Relaxed crystal structures

Sr3GeO (R-3), relaxed in r2SCAN+rVV10:
{"group": "R-3", "cell": {"a": 7.019, "c": 19.815}, "sites": [["Sr", "18f", 0.3226, 0.0628, 0.2439], ["Ge", "6c", 0, 0, 0.3694], ["O", "6c", 0, 0, 0.1637]]}

Cs3SbO (P-4m2), relaxed in r2SCAN+rVV10:
{"group": "P-4m2", "cell": {"a": 9.236, "c": 9.168}, "sites": [["Cs", "8l", 0.2438, 0.2697, 0.2508], ["Cs", "2g", 0, 0.5, 0.9401], ["Cs", "1c", 0.5, 0.5, 0.5], ["Cs", "1d", 0, 0, 0.5], ["Sb", "1a", 0, 0, 0], ["Sb", "1b", 0.5, 0.5, 0], ["Sb", "2g", 0, 0.5, 0.5132], ["O", "4j", 0.1689, 0, 0.1158]]}

Na3SbO (Cm), relaxed in r2SCAN+rVV10:
{"group": "Cm", "cell": {"a": 9.115, "b": 16.002, "c": 5.257, "beta": 122.38}, "sites": [["Na", "2a", 0.19, 0, 0.77], ["Na", "2a", 0.7221, 0, 0.3132], ["Na", "2a", 0.4596, 0, 0.6053], ["Na", "4b", 0.2056, 0.1477, 0.1937], ["Na", "4b", 0.7247, 0.1764, 0.721], ["Na", "4b", 0.9366, 0.193, 0.4672], ["Sb", "2a", 0.9346, 0, 0.996], ["Sb", "4b", 0.9859, 0.3335, 0.9996], ["O", "2a", 0.1773, 0, 0.3053], ["O", "4b", 0.943, 0.0881, 0.7525]]}

Na3SbO (C2/m), relaxed in r2SCAN+rVV10:
{"group": "C2/m", "cell": {"a": 9.371, "b": 16.38, "c": 9.212, "beta": 90.05}, "sites": [["Na", "4i", 0.5346, 0, 0.278], ["Na", "8j", 0.987, 0.156, 0.2852], ["Na", "4i", 0.1703, 0, 0.4986], ["Na", "8j", 0.653, 0.1799, 0.4112], ["Na", "4i", 0.2082, 0, 0.1731], ["Na", "8j", 0.6561, 0.1777, 0.0904], ["Sb", "4i", 0.8499, 0, 0.1689], ["Sb", "8j", 0.8335, 0.3322, 0.2555], ["O", "4i", 0.0058, 0, 0.3087], ["O", "8j", 0.7474, 0.0872, 0.2632]]}

Na3SbO (P-1), relaxed in r2SCAN+rVV10:
{"group": "P-1", "cell": {"a": 9.481, "b": 9.409, "c": 9.209, "alpha": 86.21, "beta": 93.33, "gamma": 120.57}, "sites": [["Na", "2i", 0.546, 0.5291, 0.2814], ["Na", "2i", 0.8356, 0.1406, 0.2868], ["Na", "2i", 0.1595, 0.1775, 0.4968], ["Na", "2i", 0.1483, 0.8272, 0.2819], ["Na", "2i", 0.485, 0.8291, 0.4222], ["Na", "2i", 0.8387, 0.4651, 0.3997], ["Na", "2i", 0.2176, 0.2066, 0.1743], ["Na", "2i", 0.4811, 0.8338, 0.1011], ["Na", "2i", 0.8316, 0.4786, 0.0762], ["Sb", "2i", 0.8509, 0.856, 0.1688], ["Sb", "2i", 0.5132, 0.1626, 0.2431], ["Sb", "2i", 0.1736, 0.4928, 0.2715], ["O", "2i", 0.0176, -0.0029, 0.3094], ["O", "2i", 0.6706, 0.828, 0.2806], ["O", "2i", 0.8432, 0.6561, 0.2411]]}

Na3SbO (Cmc21), relaxed in r2SCAN+rVV10:
{"group": "Cmc2_1", "cell": {"a": 16.346, "b": 9.387, "c": 9.203}, "sites": [["Na", "4a", 0, 0.535, 0.2649], ["Na", "8b", 0.151, 0.9939, 0.2081], ["Na", "4a", 0, 0.2138, 0.26], ["Na", "8b", 0.1839, 0.6634, 0.377], ["Na", "4a", 0, 0.1693, -0.0626], ["Na", "8b", 0.1764, 0.6526, 0.0584], ["Sb", "4a", 0, 0.8147, 0.0967], ["Sb", "8b", 0.3305, 0.8428, 0.2146], ["O", "4a", 0, 0.0169, 0.1317], ["O", "8b", 0.086, 0.7637, 0.233]]}

Na3SbO (Pnnm), relaxed in r2SCAN+rVV10:
{"group": "Pnnm", "cell": {"a": 9.356, "b": 9.217, "c": 16.327}, "sites": [["Na", "4g", 0.5344, 0.2864, 0], ["Na", "8h", 0.9878, 0.292, 0.1564], ["Na", "4g", 0.1735, 0.4974, 0], ["Na", "8h", 0.6501, 0.4097, 0.1866], ["Na", "4g", 0.2083, 0.1703, 0], ["Na", "8h", 0.6591, 0.0898, 0.1714], ["Sb", "4g", 0.8499, 0.1744, 0], ["Sb", "8h", 0.8344, 0.2457, 0.3322], ["O", "4g", 0.0083, 0.3106, 0], ["O", "8h", 0.7484, 0.2713, 0.0872]]}

K3SbO (P-1), relaxed in r2SCAN+rVV10:
{"group": "P-1", "cell": {"a": 5.904, "b": 10.223, "c": 14.821, "alpha": 88.56, "beta": 88.26, "gamma": 90.33}, "sites": [["K", "2i", 0.2083, 0.9257, 0.9305], ["K", "2i", 0.1997, 0.5862, 0.0819], ["K", "2i", 0.7798, 0.7572, 0.2615], ["K", "2i", 0.7551, 0.7675, 0.7729], ["K", "2i", 0.7583, 0.4302, 0.4299], ["K", "2i", 0.2562, 0.898, 0.4166], ["K", "2i", 0.2668, 0.9108, 0.178], ["K", "2i", 0.234, 0.5997, 0.7963], ["K", "2i", 0.2575, 0.228, 0.4621], ["Sb", "2i", 0.7389, 0.741, 0.0041], ["Sb", "2i", 0.2711, 0.5684, 0.3253], ["Sb", "2i", 0.7559, 0.0862, 0.3398], ["O", "2i", 0.6843, 0.8954, 0.931], ["O", "2i", 0.9389, 0.812, 0.0916], ["O", "2i", 0.9668, 0.6583, 0.9277]]}

Cs3BiO (P31), relaxed in r2SCAN+rVV10:
{"group": "P3_1", "cell": {"a": 11.415, "c": 15.898}, "sites": [["Cs", "3a", 0.0961, 0.8932, 0.0516], ["Cs", "3a", 0.7734, 0.1936, 0.073], ["Cs", "3a", 0.4752, 0.5798, 0.0867], ["Cs", "3a", 0.4293, 0.8905, 0.9227], ["Cs", "3a", 0.7834, 0.5497, 0.9077], ["Cs", "3a", 0.1003, 0.2076, 0.8795], ["Cs", "3a", 0.442, 0.8826, 0.1686], ["Cs", "3a", 0.7826, 0.5267, 0.1434], ["Cs", "3a", 0.1375, 0.261, 0.1192], ["Bi", "3a", 0.7704, 0.8809, 0.9794], ["Bi", "3a", 0.1119, 0.5531, 0.0002], ["Bi", "3a", 0.4433, 0.2315, -0.0095], ["O", "3a", 0.6212, 0.8842, 0.0499], ["O", "3a", 0.7821, 0.7318, 0.0447], ["O", "3a", 0.9337, 0.042, 0.034]]}

Na3SbO (P-1), relaxed in r2SCAN+rVV10:
{"group": "P-1", "cell": {"a": 5.304, "b": 9.048, "c": 13.378, "alpha": 87.21, "beta": 87.03, "gamma": 89.8}, "sites": [["Na", "2i", 0.2068, 0.9295, 0.9215], ["Na", "2i", 0.1753, 0.5889, 0.0849], ["Na", "2i", 0.7766, 0.7566, 0.2672], ["Na", "2i", 0.7572, 0.775, 0.7712], ["Na", "2i", 0.7595, 0.4312, 0.4339], ["Na", "2i", 0.2581, 0.2201, 0.4594], ["Na", "2i", 0.2466, 0.9018, 0.1819], ["Na", "2i", 0.2352, 0.6047, 0.7888], ["Na", "2i", 0.2595, 0.8942, 0.4173], ["Sb", "2i", 0.7087, 0.7327, 0.0037], ["Sb", "2i", 0.2766, 0.5663, 0.3238], ["Sb", "2i", 0.7613, 1.0829, 0.3454], ["O", "2i", 0.655, 0.9041, 0.9172], ["O", "2i", 0.921, 0.8154, 0.1], ["O", "2i", 0.985, 0.6495, 0.9234]]}

Na3SbO (P21), relaxed in r2SCAN+rVV10:
{"group": "P2_1", "cell": {"a": 7.352, "b": 7.249, "c": 23.835, "beta": 89.68}, "sites": [["Na", "2a", 0.2043, 0.2426, 0.9971], ["Na", "2a", 0.7898, 0.2178, 1.004], ["Na", "2a", 0.2775, 0.751, 0.1788], ["Na", "2a", 0.2733, 0.2116, 0.1778], ["Na", "2a", 0.7345, 0.7639, 0.1841], ["Na", "2a", 0.7299, 0.207, 0.1821], ["Na", "2a", 1.0367, -0.0369, 0.0841], ["Na", "2a", 0.4897, 0.4749, 0.0933], ["Na", "2a", 0.4849, -0.013, 0.2615], ["Na", "2a", 0.0177, 0.4789, 0.2641], ["Na", "2a", 0.2563, 0.2348, 0.3432], ["Na", "2a", 0.7484, 0.2337, 0.338], ["Na", "2a", 0.2557, 0.7334, 0.3421], ["Na", "2a", 0.749, 0.7344, 0.3371], ["Na", "2a", -0.0127, -0.0179, 0.4171], ["Na", "2a", 0.5168, 0.4871, 0.4222], ["Na", "2a", 0.2465, 0.2349, 0.4974], ["Na", "2a", 0.7535, 0.2338, 0.5019], ["Sb", "2a", 0.4865, -0.0214, 0.0841], ["Sb", "2a", -0.0334, 0.4848, 0.0947], ["Sb", "2a", 0.0112, -0.0138, 0.2609], ["Sb", "2a", 0.4975, 0.4827, 0.2595], ["Sb", "2a", 0.5064, -0.0168, 0.4211], ["Sb", "2a", -0.0048, 0.4852, 0.4189], ["O", "2a", 0.3053, 0.1757, 0.0831], ["O", "2a", 0.3228, 0.7652, 0.0831], ["O", "2a", 0.5125, -0.0182, 0.1656], ["O", "2a", 0.7638, 0.3122, 0.0941], ["O", "2a", -0.1699, 0.7136, 0.0966], ["O", "2a", 0.005, 0.4813, 0.0133]]}

Na3SbO (Cmc21), relaxed in r2SCAN+rVV10:
{"group": "Cmc2_1", "cell": {"a": 7.201, "b": 24.11, "c": 7.274}, "sites": [["Na", "4a", 0, 0.2518, 0.0158], ["Na", "8b", 0.2356, 0.339, 0.2809], ["Na", "8b", 0.2246, 0.343, 0.7349], ["Na", "4a", 0, 0.4204, 0.4924], ["Na", "4a", 0, 0.9244, 0.02], ["Na", "8b", 0.2457, 0.5023, 0.2594], ["Sb", "4a", 0, 0.245, 0.4802], ["Sb", "4a", 0, 0.4189, 0.0157], ["Sb", "4a", 0, 0.9214, 0.5055], ["O", "4a", 0, 0.3255, 0.5154], ["O", "8b", 0.2054, 0.2453, 0.3044]]}
